Relaxed structures from a DFT study of an interstitial N2 molecule in amorphous In-Ga-Zn oxide (In:Ga:Zn = 2:3:1)

They can include metastable forms and reference structures, such as a clean host or a free molecule. Learned potentials proposed many of the starting structures, and made any amorphous part.

A periodic cell (Ga36In24N2O102Zn12), relaxed in r2SCAN:
176
Lattice="13.1329 0 0 0 13.1329 0 0 0 13.1329" pbc="T T T"
O 3.917 1.982 0.32
O 9.632 3.736 0.301
Ga 5.064 9.303 0.353
Ga 10.015 1.883 0.459
O 12.538 9.064 0.474
Ga 3.994 12.311 0.545
O 0.506 0.028 0.647
In 7.492 3.685 0.58
In 7.575 7.164 0.562
O 10.324 11.535 0.643
Ga 7.137 0.016 0.871
Ga 12.861 1.638 0.863
O 11.855 5.308 0.885
O 3.679 5.146 1.005
In 8.319 10.309 1.012
O 8.273 1.493 1.199
Zn 2.753 6.82 1.195
In 12.631 7.233 1.219
O 4.893 10.94 1.325
O 0.821 3.005 1.421
O 6.599 8.879 1.352
O 2.047 10.64 1.408
O 9.351 6.688 1.601
O 11.217 1.003 1.664
Ga 10.08 4.953 1.744
O 3.857 8.395 1.676
O 5.878 3.205 1.903
O 3.371 0.029 2.056
Ga 4.443 1.637 2.053
O 7.534 11.836 2.129
Ga 11.104 12.253 2.149
O 1.055 6.239 2.241
O 6.212 6.33 2.16
In 1.359 12.387 2.45
O 5.984 0.653 2.458
Zn 13.087 4.46 2.492
O 8.392 4.244 2.553
Ga 2.936 9.69 2.69
O 9.383 9.805 2.737
In 4.632 4.703 2.823
O 12.571 11.284 2.77
Zn 5.448 7.992 2.901
Zn 9.898 8.013 3.027
In 7.304 2.237 3.211
O 3.564 2.78 3.216
O 11.908 8.026 3.228
In 5.662 11.706 3.199
O 11.177 4.827 3.3
O 1.476 8.814 3.52
O 9.938 12.42 3.594
O 0.909 0.861 3.74
In 7.604 5.864 3.7
Ga 1.718 6.974 3.829
Ga 12.868 9.676 3.778
Ga 1.884 2.381 3.866
O 3.432 6.296 3.863
O 4.198 10.214 3.883
O 0.992 3.925 4.076
Ga 8.849 10.893 4.112
O 8.945 2.099 4.372
O 5.859 4.925 4.472
Zn 11.889 6.513 4.495
O 8.869 7.296 4.479
O 7.021 10.654 4.534
O 1.898 11.667 4.471
Ga 10.172 0.803 4.606
O 5.775 7.865 4.806
O 11.52 2.115 4.883
In 10.229 3.797 4.949
O 4.743 12.598 4.903
O 6.168 2.384 5.027
O 0.613 6.438 5.163
Ga 3.493 11.306 5.387
Ga 1.429 0.05 5.501
O 8.352 4.721 5.508
O 12.654 10.056 5.518
In 4.629 6.222 5.632
Ga 6.034 9.498 5.609
In 4.592 1.314 5.681
O 2.501 1.704 5.659
Ga 1.047 4.737 5.714
O 9.714 10.538 5.709
Ga 6.761 3.84 6.031
O 11.116 5.58 5.957
Zn 9.316 6.377 6.138
O 10.46 0.151 6.304
In 11.559 11.528 6.335
O 2.691 4.506 6.549
O 4.43 10.066 6.46
O 13.11 0.278 6.603
Ga 11.655 1.71 6.698
Zn 8.909 9.2 6.67
O 0.126 3.559 6.885
O 2.604 12.266 6.922
O 5.7 5.028 7.003
N 7.315 12.705 6.957
O 3.517 7.172 7.09
O 10.45 3.326 7.184
O 7.034 9.292 7.159
Zn 1.93 2.726 7.315
O 7.461 2.64 7.469
O 9.486 7.662 7.508
Ga 3.668 8.897 7.614
N 8.046 12.194 7.59
O 4.752 1.334 7.751
In 11.951 4.893 7.841
O 0.544 6.264 8.026
O 1.91 9.254 8.04
Zn 1.463 11.117 8.058
Ga 8.962 3.402 8.247
In 2.637 5.671 8.324
O 12.618 11.473 8.336
O 11.658 1.375 8.483
O 8.338 5.103 8.569
Ga 13.057 0.201 8.657
Ga 6.238 1.896 8.689
Ga 0.816 7.952 8.714
O 1.467 1.409 8.781
In 6.289 5.503 8.905
Ga 6.639 8.986 8.922
In 3.434 0.239 8.967
Ga 9.057 6.749 9.033
O 4.784 8.91 9.103
O 10.849 5.896 9.239
O 2.482 3.778 9.327
O 7.218 7.314 9.442
O 5.893 3.527 9.524
O 12.526 8.683 9.59
O 4.355 5.835 9.688
O 4.742 11.888 9.799
O 2.051 11.987 9.785
O 7.03 0.685 9.918
O 9.309 2.703 9.931
O 1.983 7.058 10.029
Ga 4.169 3.664 10.138
O 7.572 10.141 10.054
Zn 12.224 10.646 10.07
Ga 1.143 2.745 10.157
O 12.567 3.54 10.163
Ga 11.486 7.308 10.22
O 9.751 7.866 10.409
O 12.556 0.204 10.525
O 4.194 1.722 10.456
In 11.224 1.848 10.471
In 3.944 7.822 10.671
Ga 3.495 10.98 10.843
Ga 8.098 1.759 10.952
Ga 8.988 9.406 11.016
In 6.401 11.739 11.023
O 10.4 10.654 11.079
O 2.616 9.409 11.173
Ga 1.144 6.49 11.56
O 12.412 6.505 11.572
In 1.065 12.922 11.731
O 1.5 1.954 11.754
O 5.113 10.139 11.834
O 0.048 10.962 11.764
O 9.616 1.017 11.868
O 4.204 4.11 11.898
Zn 9.702 12.236 11.999
Ga 5.094 1.709 12.055
O 6.837 2.441 12.112
O 1.243 4.744 12.07
In 12.271 4.404 12.158
O 2.918 12.078 12.258
O 4.799 7.357 12.479
O 7.847 11.926 12.545
O 11.765 2.393 12.635
O 6.84 5.436 12.733
O 8.585 8.838 12.711
O 5.568 0.013 12.808
Ga 4.981 5.529 12.772
In 1.32 9.663 12.818
Zn 11.574 10.438 12.817
O 1.548 7.529 13.001
In 2.445 3.401 13.124

A periodic cell (Ga36In24N2O102Zn12), relaxed in HSE06:
176
Lattice="13.1329 0 0 0 13.1329 0 0 0 13.1329" pbc="T T T"
O 3.956 2.028 0.32
O 9.627 3.725 0.314
O 12.531 9.026 0.427
Ga 5.056 9.303 0.357
Ga 10.006 1.878 0.459
Ga 4 12.311 0.536
O 0.503 0.032 0.646
In 7.497 3.689 0.592
In 7.589 7.166 0.575
O 10.322 11.519 0.649
Ga 7.133 0.018 0.873
Ga 12.85 1.635 0.857
O 11.861 5.321 0.878
O 3.701 5.159 1.021
In 8.314 10.309 1.018
O 8.265 1.487 1.196
Zn 2.752 6.821 1.185
In 12.635 7.231 1.234
O 6.598 8.878 1.333
O 4.87 10.938 1.337
O 0.806 3.012 1.382
O 2.025 10.627 1.402
O 9.37 6.688 1.571
O 11.21 0.989 1.652
Ga 10.09 4.954 1.736
O 3.858 8.397 1.679
O 5.902 3.215 1.925
O 3.355 0.048 2.021
Ga 4.441 1.636 2.048
O 7.509 11.83 2.112
O 1.057 6.254 2.25
O 6.234 6.344 2.171
Ga 11.095 12.249 2.152
In 1.358 12.39 2.437
O 5.976 0.655 2.468
Zn 13.108 4.45 2.488
O 8.409 4.244 2.551
Ga 2.936 9.697 2.681
O 9.354 9.804 2.748
In 4.633 4.7 2.83
O 12.567 11.281 2.757
Zn 5.463 7.998 2.899
Zn 9.895 8.012 3.006
In 7.286 2.228 3.223
O 3.564 2.79 3.191
O 11.91 8.034 3.22
In 5.664 11.702 3.2
O 11.183 4.811 3.29
O 1.484 8.816 3.526
O 9.933 12.414 3.602
O 0.934 0.859 3.736
In 7.607 5.832 3.689
Ga 1.729 6.98 3.837
Ga 12.878 9.685 3.776
Ga 1.916 2.369 3.887
O 3.435 6.291 3.884
O 4.197 10.222 3.874
O 1.01 3.906 4.074
Ga 8.857 10.884 4.135
O 8.927 2.087 4.364
O 8.867 7.261 4.436
O 1.9 11.666 4.44
O 5.857 4.935 4.467
Zn 11.901 6.494 4.467
O 7.024 10.671 4.545
Ga 10.152 0.797 4.617
O 5.777 7.895 4.811
O 11.489 2.112 4.887
In 10.216 3.792 4.938
O 4.744 12.59 4.898
O 6.144 2.391 5.041
O 0.616 6.418 5.149
Ga 3.485 11.3 5.373
Ga 1.434 0.039 5.493
O 8.351 4.707 5.504
O 12.645 10.08 5.505
In 4.661 6.257 5.623
Ga 6.03 9.521 5.619
In 4.612 1.278 5.718
O 2.528 1.688 5.657
Ga 1.058 4.723 5.703
O 9.718 10.543 5.734
O 11.1 5.58 5.929
Ga 6.76 3.841 6.037
Zn 9.312 6.392 6.106
O 10.472 0.144 6.305
In 11.565 11.532 6.348
O 4.41 10.051 6.449
O 13.119 0.291 6.598
O 2.672 4.48 6.572
Ga 11.649 1.713 6.699
Zn 8.893 9.237 6.725
O 0.109 3.569 6.871
O 2.592 12.249 6.886
O 5.724 5.061 6.987
N 7.352 12.712 6.977
O 3.519 7.16 7.081
O 10.444 3.333 7.181
O 7.016 9.334 7.179
Zn 1.909 2.713 7.308
O 7.454 2.653 7.483
O 9.444 7.656 7.495
Ga 3.659 8.883 7.61
N 8.072 12.228 7.635
O 4.764 1.299 7.775
In 11.943 4.922 7.787
O 0.548 6.268 8.015
O 1.907 9.244 8.042
Zn 1.481 11.116 8.055
Ga 8.966 3.405 8.254
In 2.628 5.665 8.314
O 12.629 11.486 8.337
O 11.666 1.381 8.482
O 8.327 5.091 8.613
Ga 13.065 0.211 8.653
Ga 6.237 1.908 8.706
Ga 0.812 7.947 8.715
O 1.482 1.41 8.783
In 6.278 5.505 8.897
Ga 6.621 8.983 8.932
In 3.452 0.256 9.022
Ga 9.044 6.743 9.023
O 4.768 8.902 9.106
O 10.851 5.907 9.189
O 2.472 3.79 9.35
O 7.204 7.309 9.42
O 5.863 3.542 9.509
O 12.515 8.667 9.584
O 4.342 5.845 9.664
O 4.752 11.896 9.829
O 2.076 11.99 9.777
O 7.028 0.708 9.932
O 9.324 2.687 9.926
O 1.97 7.056 10.031
Ga 4.156 3.686 10.149
O 7.564 10.122 10.071
Zn 12.223 10.633 10.064
Ga 1.148 2.735 10.164
O 12.577 3.516 10.204
Ga 11.478 7.287 10.21
O 9.743 7.849 10.405
O 12.581 0.225 10.52
O 4.204 1.741 10.472
In 11.234 1.85 10.47
In 3.92 7.808 10.662
Ga 3.498 10.98 10.857
Ga 8.113 1.763 10.959
Ga 8.99 9.39 11.023
In 6.404 11.718 11.036
O 10.394 10.643 11.077
O 2.627 9.41 11.19
O 12.409 6.466 11.537
Ga 1.133 6.481 11.559
In 1.062 12.918 11.74
O 1.521 1.944 11.754
O 0.051 10.96 11.761
O 9.623 1.011 11.868
O 4.189 4.152 11.896
O 5.108 10.162 11.856
Zn 9.693 12.226 12.009
Ga 5.119 1.715 12.057
O 6.852 2.459 12.112
O 1.25 4.748 12.094
In 12.298 4.387 12.178
O 2.917 12.091 12.256
O 4.783 7.364 12.461
O 7.838 11.926 12.544
O 11.754 2.393 12.64
O 8.588 8.844 12.721
O 5.571 0.024 12.821
O 6.84 5.446 12.765
Ga 4.984 5.545 12.785
In 1.309 9.652 12.811
Zn 11.571 10.427 12.815
O 1.545 7.524 12.992
In 2.451 3.394 13.115
